Relaxed surfaces of Cu2B2SeS3 (C2)

Miller indices refer to the conventional cell with roughly a = 10.5 Å, b = 5.0 Å, c = 5.2 Å, beta = 118.4°. A slab's termination, or an adsorbate's site, needn't be the most stable one. Unless it was free, the lattice is the bulk crystal's, which may come from another functional.

A (30-1) slab (12 B, 12 Cu, 18 S and 6 Se atoms), relaxed in r2SCAN:
48
Lattice="5.0133 0 0 0 13.8647 0 0 0 22.993" pbc="T T F"
S 3.989 9.497 6.902
Se 4.216 12.647 7.015
S 3.484 5.732 7.199
S 3.863 1.884 7.547
Cu 4.714 3.945 7.533
Cu 4.724 7.538 7.607
B 4.776 10.864 7.721
B 4.895 0.414 8.012
Cu 2.634 8.968 8.714
S 1.509 0.443 8.801
Se 1.58 3.803 8.89
B 2.723 5.61 8.889
Cu 2.694 12.369 8.887
B 2.638 2.074 9.022
S 1.116 10.727 9.014
S 1.374 7.071 9.105
Cu 0.044 0.175 10.439
S 3.871 5.588 10.492
B 0.153 7.035 10.626
S 3.631 1.929 10.678
Cu 0.057 3.666 10.697
Se 4.07 8.839 10.669
B 0.183 10.597 10.712
S 3.918 12.08 10.791
S 1.411 10.633 12.203
Se 1.564 0.01 12.324
Cu 2.564 5.182 12.296
S 1.124 6.919 12.315
B 2.689 12.117 12.281
B 2.659 1.813 12.367
S 1.364 3.26 12.501
Cu 2.551 8.674 12.554
S 3.881 1.778 13.888
B 0.131 6.775 13.971
S 3.622 11.987 13.979
B 0.216 3.239 14.104
Se 4.087 5.045 14.103
Cu 0.188 10.345 14.106
S 4.016 8.406 14.192
Cu 0.127 13.745 14.279
B 2.388 8.435 14.981
B 2.27 11.849 15.272
Cu 2.217 1.311 15.386
S 1.356 6.964 15.446
Cu 2.207 4.904 15.46
S 0.977 3.116 15.794
Se 1.709 10.066 15.978
S 1.483 13.217 16.091

A (30-1) slab with CO added as an adsorbate (24 B, 1 C, 24 Cu, 1 O, 36 S and 12 Se atoms), relaxed in r2SCAN with the first 48 atoms held:
98
Lattice="10.0265 0 0 0 13.8647 0 0 0 22.993" pbc="T T F"
S 3.989 9.497 5.652
S 9.003 9.497 5.652
Se 4.216 12.647 5.765
Se 9.229 12.647 5.765
S 3.484 5.732 5.949
S 8.497 5.732 5.949
S 3.863 1.884 6.297
S 8.876 1.884 6.297
Cu 4.714 3.945 6.283
Cu 9.727 3.945 6.283
Cu 4.724 7.538 6.357
Cu 9.737 7.538 6.357
B 4.776 10.864 6.471
B 9.789 10.864 6.471
B 4.895 0.414 6.762
B 9.908 0.414 6.762
Cu 2.634 8.968 7.464
Cu 7.647 8.968 7.464
S 1.509 0.443 7.551
S 6.522 0.443 7.551
Se 1.58 3.803 7.64
Se 6.593 3.803 7.64
B 2.723 5.61 7.639
B 7.736 5.61 7.639
Cu 2.694 12.369 7.637
Cu 7.707 12.369 7.637
B 2.638 2.074 7.772
B 7.651 2.074 7.772
S 1.116 10.727 7.764
S 6.129 10.727 7.764
S 1.374 7.071 7.855
S 6.387 7.071 7.855
Cu 0.044 0.175 9.189
Cu 5.057 0.175 9.189
S 3.871 5.588 9.242
S 8.884 5.588 9.242
S 3.631 1.929 9.428
S 8.644 1.929 9.428
Cu 0.057 3.666 9.447
Cu 5.07 3.666 9.447
B 0.153 7.035 9.376
B 5.166 7.035 9.376
Se 4.07 8.839 9.419
Se 9.084 8.839 9.419
B 0.183 10.597 9.462
B 5.196 10.597 9.462
S 3.918 12.08 9.541
S 8.931 12.08 9.541
Cu 2.551 5.186 11.019
S 1.41 10.632 10.953
S 6.428 10.63 10.952
B 2.688 12.116 11.031
B 7.704 12.116 11.032
Se 1.562 0.009 11.074
Se 6.581 0.012 11.076
B 2.659 1.812 11.116
B 7.677 1.822 11.127
Cu 7.583 5.184 11.052
S 1.126 6.922 11.058
S 6.127 6.91 11.071
S 1.371 3.264 11.247
S 6.373 3.268 11.255
Cu 2.552 8.673 11.298
Cu 7.568 8.66 11.317
S 3.879 1.77 12.632
S 8.903 1.793 12.652
B 0.152 6.763 12.72
B 5.119 6.758 12.723
S 3.621 11.984 12.73
S 8.639 11.987 12.73
B 5.2 3.251 12.847
Se 4.026 5.041 12.849
Cu 5.196 10.34 12.85
B 0.247 3.264 12.853
Se 9.116 5.043 12.857
S 4.013 8.402 12.94
Cu 0.18 10.336 12.852
S 9.035 8.39 12.956
Cu 5.146 13.742 13.03
Cu 0.127 13.756 13.031
B 2.393 8.418 13.742
B 7.394 8.421 13.723
B 2.268 11.839 14.021
B 7.285 11.845 14.021
Cu 2.209 1.308 14.138
Cu 7.218 1.317 14.137
Cu 7.222 4.901 14.202
S 1.387 6.926 14.177
S 6.356 6.952 14.193
S 5.972 3.125 14.535
S 1.029 3.154 14.529
Se 1.702 10.053 14.724
Se 6.719 10.058 14.719
Cu 2.478 4.889 14.768
S 1.482 13.209 14.84
S 6.5 13.212 14.842
C 3.321 5.033 16.38
O 3.857 5.072 17.379

A (30-1) slab with CO added as an adsorbate (24 B, 1 C, 24 Cu, 1 O, 36 S and 12 Se atoms), relaxed in r2SCAN with the first 48 atoms held:
98
Lattice="10.0265 0 0 0 13.8647 0 0 0 22.993" pbc="T T F"
S 3.989 9.497 5.652
S 9.003 9.497 5.652
Se 4.216 12.647 5.765
Se 9.229 12.647 5.765
S 3.484 5.732 5.949
S 8.497 5.732 5.949
S 3.863 1.884 6.297
S 8.876 1.884 6.297
Cu 4.714 3.945 6.283
Cu 9.727 3.945 6.283
Cu 4.724 7.538 6.357
Cu 9.737 7.538 6.357
B 4.776 10.864 6.471
B 9.789 10.864 6.471
B 4.895 0.414 6.762
B 9.908 0.414 6.762
Cu 2.634 8.968 7.464
Cu 7.647 8.968 7.464
S 1.509 0.443 7.551
S 6.522 0.443 7.551
Se 1.58 3.803 7.64
Se 6.593 3.803 7.64
B 2.723 5.61 7.639
B 7.736 5.61 7.639
Cu 2.694 12.369 7.637
Cu 7.707 12.369 7.637
B 2.638 2.074 7.772
B 7.651 2.074 7.772
S 1.116 10.727 7.764
S 6.129 10.727 7.764
S 1.374 7.071 7.855
S 6.387 7.071 7.855
Cu 0.044 0.175 9.189
Cu 5.057 0.175 9.189
S 3.871 5.588 9.242
S 8.884 5.588 9.242
S 3.631 1.929 9.428
S 8.644 1.929 9.428
Cu 0.057 3.666 9.447
Cu 5.07 3.666 9.447
B 0.153 7.035 9.376
B 5.166 7.035 9.376
Se 4.07 8.839 9.419
Se 9.084 8.839 9.419
B 0.183 10.597 9.462
B 5.196 10.597 9.462
S 3.918 12.08 9.541
S 8.931 12.08 9.541
Cu 2.565 5.175 11.05
S 1.402 10.639 10.961
S 6.415 10.626 10.959
B 2.687 12.113 11.034
B 7.699 12.107 11.032
Se 1.567 0.008 11.072
Se 6.575 0.005 11.076
B 2.659 1.81 11.114
B 7.665 1.817 11.112
Cu 7.58 5.199 11.06
S 1.129 6.912 11.076
S 6.119 6.928 11.075
Cu 2.476 8.683 11.136
S 1.363 3.255 11.253
S 6.376 3.271 11.253
Cu 7.576 8.665 11.325
S 3.885 1.771 12.632
S 8.88 1.784 12.632
B 0.158 6.798 12.743
B 5.097 6.819 12.729
S 3.615 11.967 12.743
S 8.638 11.98 12.732
Cu 5.126 10.263 12.836
B 0.214 3.23 12.853
B 5.227 3.245 12.857
Se 4.077 5.045 12.864
Se 9.114 5.058 12.866
S 3.871 8.359 12.856
Cu 0.246 10.353 12.898
S 9.049 8.422 12.966
Cu 5.142 13.735 13.036
Cu 0.101 13.756 13.004
B 7.393 8.443 13.711
B 2.265 11.843 14.037
B 7.284 11.855 14.022
Cu 2.216 1.29 14.108
Cu 7.223 1.313 14.138
Cu 2.21 4.855 14.228
Cu 7.21 4.918 14.189
S 6.356 6.976 14.184
S 1.283 6.872 14.33
B 2.631 8.237 14.294
S 0.962 3.073 14.546
S 5.993 3.122 14.544
Se 6.69 10.068 14.691
Se 1.675 10.106 14.837
S 1.435 13.209 14.815
S 6.501 13.217 14.849
C 3.409 8.032 15.611
O 3.945 7.946 16.604

A (30-1) slab (24 B, 24 Cu, 36 S and 12 Se atoms), relaxed in r2SCAN with the first 48 atoms held:
96
Lattice="10.0265 0 0 0 13.8647 0 0 0 22.993" pbc="T T F"
S 3.989 9.497 5.652
S 9.003 9.497 5.652
Se 4.216 12.647 5.765
Se 9.229 12.647 5.765
S 3.484 5.732 5.949
S 8.497 5.732 5.949
S 3.863 1.884 6.297
S 8.876 1.884 6.297
Cu 4.714 3.945 6.283
Cu 9.727 3.945 6.283
Cu 4.724 7.538 6.357
Cu 9.737 7.538 6.357
B 4.776 10.864 6.471
B 9.789 10.864 6.471
B 4.895 0.414 6.762
B 9.908 0.414 6.762
Cu 2.634 8.968 7.464
Cu 7.647 8.968 7.464
S 1.509 0.443 7.551
S 6.522 0.443 7.551
Se 1.58 3.803 7.64
Se 6.593 3.803 7.64
B 2.723 5.61 7.639
B 7.736 5.61 7.639
Cu 2.694 12.369 7.637
Cu 7.707 12.369 7.637
B 2.638 2.074 7.772
B 7.651 2.074 7.772
S 1.116 10.727 7.764
S 6.129 10.727 7.764
S 1.374 7.071 7.855
S 6.387 7.071 7.855
Cu 0.044 0.175 9.189
Cu 5.057 0.175 9.189
S 3.871 5.588 9.242
S 8.884 5.588 9.242
S 3.631 1.929 9.428
S 8.644 1.929 9.428
Cu 0.057 3.666 9.447
Cu 5.07 3.666 9.447
B 0.153 7.035 9.376
B 5.166 7.035 9.376
Se 4.07 8.839 9.419
Se 9.084 8.839 9.419
B 0.183 10.597 9.462
B 5.196 10.597 9.462
S 3.918 12.08 9.541
S 8.931 12.08 9.541
Cu 2.563 5.181 11.045
Cu 7.576 5.182 11.045
S 1.411 10.633 10.953
S 6.425 10.633 10.953
B 2.689 12.116 11.031
B 7.702 12.116 11.031
Se 1.564 0.009 11.073
Se 6.577 0.01 11.073
B 2.659 1.813 11.117
B 7.672 1.813 11.117
S 1.124 6.919 11.065
S 6.137 6.919 11.065
S 1.364 3.26 11.252
S 6.377 3.26 11.252
Cu 2.551 8.673 11.303
Cu 7.564 8.673 11.303
S 3.88 1.778 12.638
S 8.893 1.777 12.637
B 0.131 6.775 12.721
B 5.144 6.775 12.72
S 3.622 11.987 12.73
S 8.635 11.988 12.729
B 0.215 3.239 12.853
B 5.229 3.238 12.853
Se 4.087 5.045 12.852
Se 9.099 5.046 12.852
S 4.015 8.406 12.942
S 9.028 8.406 12.942
Cu 0.186 10.345 12.856
Cu 5.2 10.345 12.856
Cu 0.13 13.746 13.031
Cu 5.142 13.746 13.029
B 2.387 8.433 13.731
B 7.401 8.434 13.731
B 2.269 11.847 14.022
B 7.282 11.847 14.022
Cu 2.212 1.309 14.137
Cu 7.23 1.309 14.136
Cu 2.209 4.902 14.21
Cu 7.221 4.904 14.211
S 1.356 6.963 14.196
S 6.37 6.963 14.195
S 0.976 3.117 14.543
S 5.991 3.115 14.543
Se 1.707 10.064 14.727
Se 6.721 10.064 14.728
S 1.482 13.213 14.843
S 6.496 13.214 14.842

A (30-1) slab (24 B, 24 Cu, 36 S and 12 Se atoms), relaxed in HSE06+D4 with the first 48 atoms held:
96
Lattice="10.0265 0 0 0 13.8647 0 0 0 22.993" pbc="T T F"
S 3.989 9.497 5.652
S 9.003 9.497 5.652
Se 4.216 12.647 5.765
Se 9.229 12.647 5.765
S 3.484 5.732 5.949
S 8.497 5.732 5.949
S 3.863 1.884 6.297
S 8.876 1.884 6.297
Cu 4.714 3.945 6.283
Cu 9.727 3.945 6.283
Cu 4.724 7.538 6.357
Cu 9.737 7.538 6.357
B 4.776 10.864 6.471
B 9.789 10.864 6.471
B 4.895 0.414 6.762
B 9.908 0.414 6.762
Cu 2.634 8.968 7.464
Cu 7.647 8.968 7.464
S 1.509 0.443 7.551
S 6.522 0.443 7.551
Se 1.58 3.803 7.64
Se 6.593 3.803 7.64
B 2.723 5.61 7.639
B 7.736 5.61 7.639
Cu 2.694 12.369 7.637
Cu 7.707 12.369 7.637
B 2.638 2.074 7.772
B 7.651 2.074 7.772
S 1.116 10.727 7.764
S 6.129 10.727 7.764
S 1.374 7.071 7.855
S 6.387 7.071 7.855
Cu 0.044 0.175 9.189
Cu 5.057 0.175 9.189
S 3.871 5.588 9.242
S 8.884 5.588 9.242
S 3.631 1.929 9.428
S 8.644 1.929 9.428
Cu 0.057 3.666 9.447
Cu 5.07 3.666 9.447
B 0.153 7.035 9.376
B 5.166 7.035 9.376
Se 4.07 8.839 9.419
Se 9.084 8.839 9.419
B 0.183 10.597 9.462
B 5.196 10.597 9.462
S 3.918 12.08 9.541
S 8.931 12.08 9.541
S 1.415 10.628 10.916
S 6.428 10.628 10.916
Cu 2.551 5.143 11.024
Cu 7.564 5.143 11.024
S 1.108 6.899 11.039
S 6.122 6.899 11.039
B 2.681 12.102 10.999
B 7.694 12.102 10.999
Se 1.589 13.853 11.042
Se 6.602 13.853 11.042
B 2.664 1.779 11.091
B 7.677 1.779 11.091
S 1.369 3.208 11.239
S 6.382 3.208 11.239
Cu 2.547 8.649 11.26
Cu 7.561 8.649 11.26
S 3.886 1.746 12.58
S 8.899 1.746 12.58
B 0.122 6.721 12.67
B 5.136 6.721 12.67
S 3.605 11.924 12.674
S 8.618 11.924 12.674
B 0.215 3.187 12.805
B 5.229 3.187 12.805
Se 4.111 4.988 12.806
Se 9.124 4.988 12.806
Cu 0.175 10.281 12.8
Cu 5.188 10.281 12.8
S 4.014 8.33 12.915
S 9.028 8.33 12.915
Cu 0.104 13.691 12.958
Cu 5.117 13.691 12.958
B 2.399 8.362 13.694
B 7.413 8.362 13.694
B 2.273 11.767 13.968
B 7.286 11.767 13.968
Cu 2.244 1.241 14.103
Cu 7.258 1.241 14.103
S 1.352 6.903 14.131
S 6.365 6.903 14.131
Cu 2.233 4.813 14.182
Cu 7.247 4.813 14.182
S 0.949 3.036 14.496
S 5.963 3.036 14.496
Se 1.722 9.986 14.668
Se 6.735 9.986 14.668
S 1.468 13.115 14.773
S 6.481 13.115 14.773

A (30-1) slab with CO added as an adsorbate (24 B, 1 C, 24 Cu, 1 O, 36 S and 12 Se atoms), relaxed in HSE06+D4 with the first 48 atoms held:
98
Lattice="10.0265 0 0 0 13.8647 0 0 0 22.993" pbc="T T F"
S 3.989 9.497 5.652
S 9.003 9.497 5.652
Se 4.216 12.647 5.765
Se 9.229 12.647 5.765
S 3.484 5.732 5.949
S 8.497 5.732 5.949
S 3.863 1.884 6.297
S 8.876 1.884 6.297
Cu 4.714 3.945 6.283
Cu 9.727 3.945 6.283
Cu 4.724 7.538 6.357
Cu 9.737 7.538 6.357
B 4.776 10.864 6.471
B 9.789 10.864 6.471
B 4.895 0.414 6.762
B 9.908 0.414 6.762
Cu 2.634 8.968 7.464
Cu 7.647 8.968 7.464
S 1.509 0.443 7.551
S 6.522 0.443 7.551
Se 1.58 3.803 7.64
Se 6.593 3.803 7.64
B 2.723 5.61 7.639
B 7.736 5.61 7.639
Cu 2.694 12.369 7.637
Cu 7.707 12.369 7.637
B 2.638 2.074 7.772
B 7.651 2.074 7.772
S 1.116 10.727 7.764
S 6.129 10.727 7.764
S 1.374 7.071 7.855
S 6.387 7.071 7.855
Cu 0.044 0.175 9.189
Cu 5.057 0.175 9.189
S 3.871 5.588 9.242
S 8.884 5.588 9.242
S 3.631 1.929 9.428
S 8.644 1.929 9.428
Cu 0.057 3.666 9.447
Cu 5.07 3.666 9.447
B 0.153 7.035 9.376
B 5.166 7.035 9.376
Se 4.07 8.839 9.419
Se 9.084 8.839 9.419
B 0.183 10.597 9.462
B 5.196 10.597 9.462
S 3.918 12.08 9.541
S 8.931 12.08 9.541
S 1.417 10.626 10.914
S 6.426 10.628 10.915
Cu 2.554 5.143 11.028
Cu 7.542 5.146 10.996
S 1.101 6.891 11.041
S 6.12 6.903 11.032
B 2.682 12.102 11
B 7.693 12.1 10.999
Se 1.594 13.856 11.044
Se 6.601 13.852 11.042
B 2.669 1.786 11.099
B 7.677 1.777 11.09
S 1.365 3.212 11.24
S 6.388 3.208 11.235
Cu 2.552 8.639 11.269
Cu 7.559 8.649 11.261
S 8.899 1.738 12.575
S 3.895 1.758 12.594
B 0.101 6.703 12.666
B 5.154 6.708 12.67
S 3.607 11.923 12.675
S 8.617 11.919 12.673
B 0.189 3.2 12.795
B 5.256 3.207 12.806
Se 4.125 4.984 12.806
Se 9.067 4.983 12.791
Cu 0.171 10.272 12.793
Cu 5.176 10.268 12.794
S 4.018 8.311 12.929
S 9.027 8.322 12.911
Cu 0.107 13.685 12.955
Cu 5.118 13.695 12.959
B 2.392 8.346 13.69
B 7.413 8.344 13.693
B 2.272 11.763 13.965
B 7.284 11.759 13.965
Cu 2.226 1.249 14.098
Cu 7.251 1.241 14.105
S 1.337 6.888 14.128
S 6.398 6.86 14.107
Cu 2.23 4.809 14.156
S 0.928 3.049 14.487
S 6.008 3.069 14.485
Cu 7.489 4.78 14.677
Se 1.719 9.977 14.661
Se 6.73 9.972 14.659
S 1.471 13.111 14.775
S 6.488 13.109 14.776
C 8.436 4.984 16.271
O 9.058 5.086 17.204

A (11-1) slab (6 B, 6 Cu, 9 S and 3 Se atoms), relaxed in r2SCAN+rVV10 with the first 8 atoms held:
24
Lattice="5.7706 0 0 -1.4202 5.6633 0 0 0 23.4407" pbc="T T F"
S 2.625 3.263 10.64
B 0.755 2.754 10.802
Cu 2.797 5.495 10.795
Se 0.649 0.685 10.969
S -0.035 3.519 12.405
Cu 3.676 2.585 12.502
B 0.045 5.449 12.656
S 3.315 0.366 12.801
S 0.331 0.585 6.757
Se 3.022 3.56 7.318
Cu 0.899 2.54 7.58
B 3.363 5.554 7.736
Cu -0.154 5.57 8.701
S 3.502 0.711 8.835
B 3.643 2.652 9.076
S -0.292 3.301 9.268
S 0.432 0.346 14.191
B 2.922 5.447 14.365
Cu 0.393 2.615 14.591
Se 2.734 3.386 14.557
B 4.108 2.461 15.707
Cu 0.265 5.174 15.836
S 3.726 0.602 15.985
S -0.342 3.198 16.658

A (30-1) slab (14 B, 14 Cu, 21 S and 7 Se atoms), relaxed in r2SCAN+rVV10:
56
Lattice="4.9971 0 0 0 13.8222 0 0 0 24.6509" pbc="T T F"
S 3.994 9.462 6.861
Se 4.176 12.607 7.007
S 3.47 5.717 7.18
S 3.832 1.878 7.543
Cu 4.693 3.931 7.525
Cu 4.722 7.512 7.602
B 4.774 10.826 7.689
B 4.858 0.403 8.002
Cu 2.631 8.948 8.681
S 1.482 0.437 8.813
Se 1.568 3.795 8.882
B 2.718 5.606 8.875
Cu 2.688 12.348 8.905
B 2.604 2.063 9.011
S 1.123 10.705 8.983
S 1.383 7.049 9.099
Cu 0.01 0.148 10.444
S 3.867 5.575 10.468
B 0.168 7.021 10.626
Se 4.08 8.807 10.608
S 3.606 1.916 10.67
Cu 0.044 3.656 10.676
B 0.189 10.55 10.683
S 3.878 12.022 10.813
Cu 2.555 5.198 12.25
S 1.38 10.546 12.184
Se 1.532 0 12.325
B 2.623 1.801 12.334
S 1.124 6.911 12.325
B 2.623 12.021 12.317
Cu 2.555 8.624 12.401
S 1.38 3.276 12.467
S 3.878 1.8 13.838
B 0.189 3.273 13.968
Se 4.08 5.016 14.043
B 0.168 6.801 14.025
Cu 0.044 10.166 13.975
S 3.606 11.906 13.981
S 3.867 8.247 14.183
Cu 0.01 13.674 14.207
S 1.383 6.773 15.552
B 2.604 11.76 15.64
Cu 2.688 1.474 15.745
S 1.123 3.117 15.668
B 2.718 8.216 15.776
Se 1.568 10.027 15.769
S 1.482 13.385 15.838
Cu 2.631 4.874 15.97
B 4.858 13.419 16.649
B 4.774 2.997 16.962
Cu 4.722 6.31 17.049
Cu 4.693 9.891 17.126
S 3.832 11.944 17.108
S 3.47 8.105 17.471
Se 4.176 1.215 17.644
S 3.994 4.36 17.79

A (11-1) slab (6 B, 6 Cu, 9 S and 3 Se atoms), relaxed in r2SCAN+rVV10 with the first 8 atoms held:
24
Lattice="5.7706 0 0 -1.4202 5.6633 0 0 0 23.4126" pbc="T T F"
S 3.572 0.772 10.64
Cu 0.092 5.501 10.737
B 3.652 2.702 10.891
S -0.269 3.282 11.036
S 2.625 3.263 12.444
B 0.755 2.754 12.606
Cu 2.797 5.495 12.599
Se 0.649 0.685 12.773
S -0.077 3.785 6.785
S 3.389 0.378 7.451
Cu 3.998 2.57 7.5
B 0.227 5.254 7.766
S 0.481 0.604 8.847
Cu 0.55 2.971 8.826
B 4.404 0.011 9.042
Se 2.828 3.608 9.233
S -0.042 3.534 14.184
B 0.108 5.453 14.454
S 3.353 0.444 14.617
Cu 3.531 2.86 14.589
B 3.117 5.099 15.671
Cu 0.936 2.421 15.835
S 0.484 0.213 16.01
Se 2.764 3.537 16.76

A (101) slab (12 B, 12 Cu, 18 S and 6 Se atoms), relaxed in r2SCAN+rVV10:
48
Lattice="4.9971 0 0 0 13.5916 0 0 0 23.1067" pbc="T T F"
S 3.734 8.725 6.871
S 3.466 5.653 7.092
Se 4.221 12.556 7.053
S 3.838 2.646 7.527
Cu 2.911 10.671 7.556
Cu 2.79 0.686 7.659
B 2.94 7.346 7.658
B 2.817 4.133 7.957
Cu 4.848 9.399 8.796
S 1.229 4.036 8.862
Cu 4.844 5.815 8.898
B 0.016 12.684 8.911
S 1.053 0.775 8.973
B 0.09 2.408 8.996
Se 1.471 7.569 9.001
S 1.298 11.163 9.074
S 3.81 12.605 10.474
B 2.554 11.13 10.564
Cu 2.446 0.821 10.731
Cu 2.472 4.403 10.681
S 3.532 9.425 10.672
Se 4.01 2.607 10.757
B 2.514 7.771 10.786
S 3.751 6.258 10.852
B 0.015 6.179 12.321
S 1.253 7.691 12.255
Se 1.511 11.342 12.35
S 1.033 4.524 12.435
Cu 4.971 9.546 12.425
Cu 4.944 13.129 12.376
B 0.056 2.819 12.542
S 1.311 1.344 12.632
S 3.797 2.786 14.033
Se 3.97 6.38 14.106
B 2.589 11.541 14.111
S 3.552 13.175 14.134
B 2.515 1.266 14.196
Cu 2.345 8.134 14.209
S 3.727 9.913 14.245
Cu 2.349 4.55 14.311
B 0.318 9.817 15.149
B 0.441 6.603 15.448
Cu 0.291 13.264 15.448
Cu 0.412 3.278 15.551
S 1.339 11.304 15.58
S 0.968 8.297 16.014
Se 1.722 1.393 16.054
S 1.235 5.225 16.236

A (210) slab (14 B, 14 Cu, 21 S and 7 Se atoms), relaxed in r2SCAN+rVV10 with the first 24 atoms held:
56
Lattice="5.1017 0 0 0.1549 13.5514 0 0 0 24.5754" pbc="T T F"
S 2.706 7.218 10.445
Cu 1.465 5.349 10.496
Cu 1.318 2.07 10.614
S 2.95 3.645 10.612
S 2.462 10.423 10.615
B 1.438 12.076 10.609
B 1.5 8.729 10.653
Se 2.628 0.103 10.756
S 0.232 12.151 12.132
Cu 4.093 10.282 12.183
B 3.973 0.111 12.341
S 4.935 1.804 12.302
B 3.912 3.458 12.296
Cu 3.946 7.003 12.302
S 0.477 8.578 12.3
Se 0.155 5.036 12.443
S 2.706 3.533 13.82
Cu 1.465 1.664 13.87
B 1.5 5.044 14.028
S 2.462 6.737 13.99
B 1.438 8.391 13.983
Cu 1.473 11.936 13.989
S 3.105 13.511 13.987
Se 2.783 9.969 14.131
S 2.646 11.085 6.787
S 2.302 0.545 7.149
S 3.083 7.24 7.166
Se 2.728 3.629 7.322
Cu 1.97 9.12 7.476
Cu 1.623 5.668 7.69
B 1.848 12.403 7.665
B 1.601 2.091 7.879
Cu 3.779 10.625 8.746
Cu 3.916 0.327 8.774
S 0.036 2.207 8.797
B 3.861 7.137 8.847
S 4.949 5.467 8.919
S 0.485 12.225 8.931
B 4.006 3.832 8.972
Se 0.158 8.726 9.011
S 0.232 8.451 15.546
B 4.105 13.277 15.647
S 0.53 4.914 15.683
S 5.117 11.681 15.703
Se 0.093 1.446 15.805
Cu 3.871 3.454 15.765
Cu 3.91 6.657 15.788
B 4.076 9.98 15.789
B 1.775 1.462 16.778
Cu 1.844 11.534 16.913
B 1.883 4.675 16.951
Cu 1.927 8.139 17.003
S 2.906 13.498 17.153
S 3.243 9.89 17.446
S 2.463 3.005 17.534
Se 2.749 6.125 17.878

A (100) slab (6 B, 6 Cu, 9 S and 3 Se atoms), relaxed in r2SCAN+rVV10 with the first 10 atoms held:
24
Lattice="4.9971 0 0 0 5.1017 0 0 0 27.8678" pbc="T T F"
S 1.092 0.077 11.646
Se 4.051 2.628 11.646
B 0.118 3.973 12.82
Cu 2.504 1.318 12.87
S 1.342 2.95 13.932
S 3.84 4.935 13.936
Cu 0.006 1.465 14.997
B 2.617 3.912 15.048
Se 1.553 0.155 16.222
S 3.591 2.706 16.222
Se 2.058 0.135 6.723
Cu 0.73 4.216 8.342
B 2.393 0.847 8.441
S 3.961 0.238 9.328
S 1.355 2.222 9.315
Cu 2.505 3.922 10.362
B 0.103 1.302 10.491
B 2.629 1.508 17.38
Cu 0.018 3.924 17.492
S 3.756 0.421 18.533
S 1.346 2.408 18.554
B 0.334 1.019 19.441
Cu 1.982 4.384 19.507
S 0.691 0.309 20.986

A (100) slab (6 B, 6 Cu, 9 S and 3 Se atoms), relaxed in r2SCAN+rVV10:
24
Lattice="4.9971 0 0 0 5.1017 0 0 0 27.8711" pbc="T T F"
S 4.132 0.652 6.772
Cu 2.883 4.727 8.266
B 4.693 1.047 8.369
Se 3.986 2.747 9.259
S 1.013 0.106 9.388
Cu 2.526 1.352 10.509
B 0.11 3.938 10.558
S 1.318 2.921 11.65
S 3.819 4.936 11.649
Cu 4.961 1.462 12.725
B 2.584 3.915 12.756
Se 1.52 0.155 13.936
S 3.555 2.706 13.936
B 2.584 1.496 15.115
Cu 4.961 3.95 15.146
S 3.819 0.475 16.222
S 1.318 2.49 16.221
B 0.11 1.474 17.314
Cu 2.526 4.06 17.362
S 1.013 0.204 18.483
Se 3.986 2.665 18.612
B 4.693 4.365 19.502
Cu 2.883 0.684 19.605
S 4.132 4.759 21.099

A (11-1) slab (10 B, 10 Cu, 15 S and 5 Se atoms), relaxed in r2SCAN+rVV10 with the first 16 atoms held:
40
Lattice="5.7706 0 0 -1.4202 5.6633 0 0 0 30.5799" pbc="T T F"
S -0.035 3.519 12.405
Cu 3.676 2.585 12.502
B 0.045 5.449 12.656
S 3.315 0.366 12.801
S 0.438 0.347 14.209
Cu 0.611 2.579 14.365
B 2.919 5.501 14.372
Se 2.813 3.432 14.538
S 3.548 0.603 15.975
Cu 0.069 5.332 16.072
B 3.628 2.533 16.226
S -0.292 3.113 16.371
S 2.602 3.094 17.779
B 0.732 2.585 17.941
Cu 2.774 5.326 17.934
Se 0.626 0.516 18.108
S 0.339 0.58 6.744
Se 3.034 3.545 7.305
Cu 0.905 2.536 7.573
B 3.377 5.541 7.726
Cu -0.129 5.555 8.674
S 3.524 0.692 8.836
B 3.657 2.637 9.063
S -0.283 3.299 9.265
S 2.633 3.244 10.622
B 0.762 2.764 10.813
Cu 2.817 5.471 10.822
Se 0.668 0.684 10.935
Cu 3.645 2.419 19.646
S -0.05 3.353 19.57
B 0.042 5.294 19.786
S 3.31 0.194 19.931
S 0.428 0.185 21.329
B 2.917 5.284 21.502
Se 2.727 3.223 21.703
Cu 0.393 2.445 21.752
B 4.101 2.297 22.852
Cu 0.256 5.01 22.977
S 3.719 0.437 23.122
S -0.355 3.039 23.809
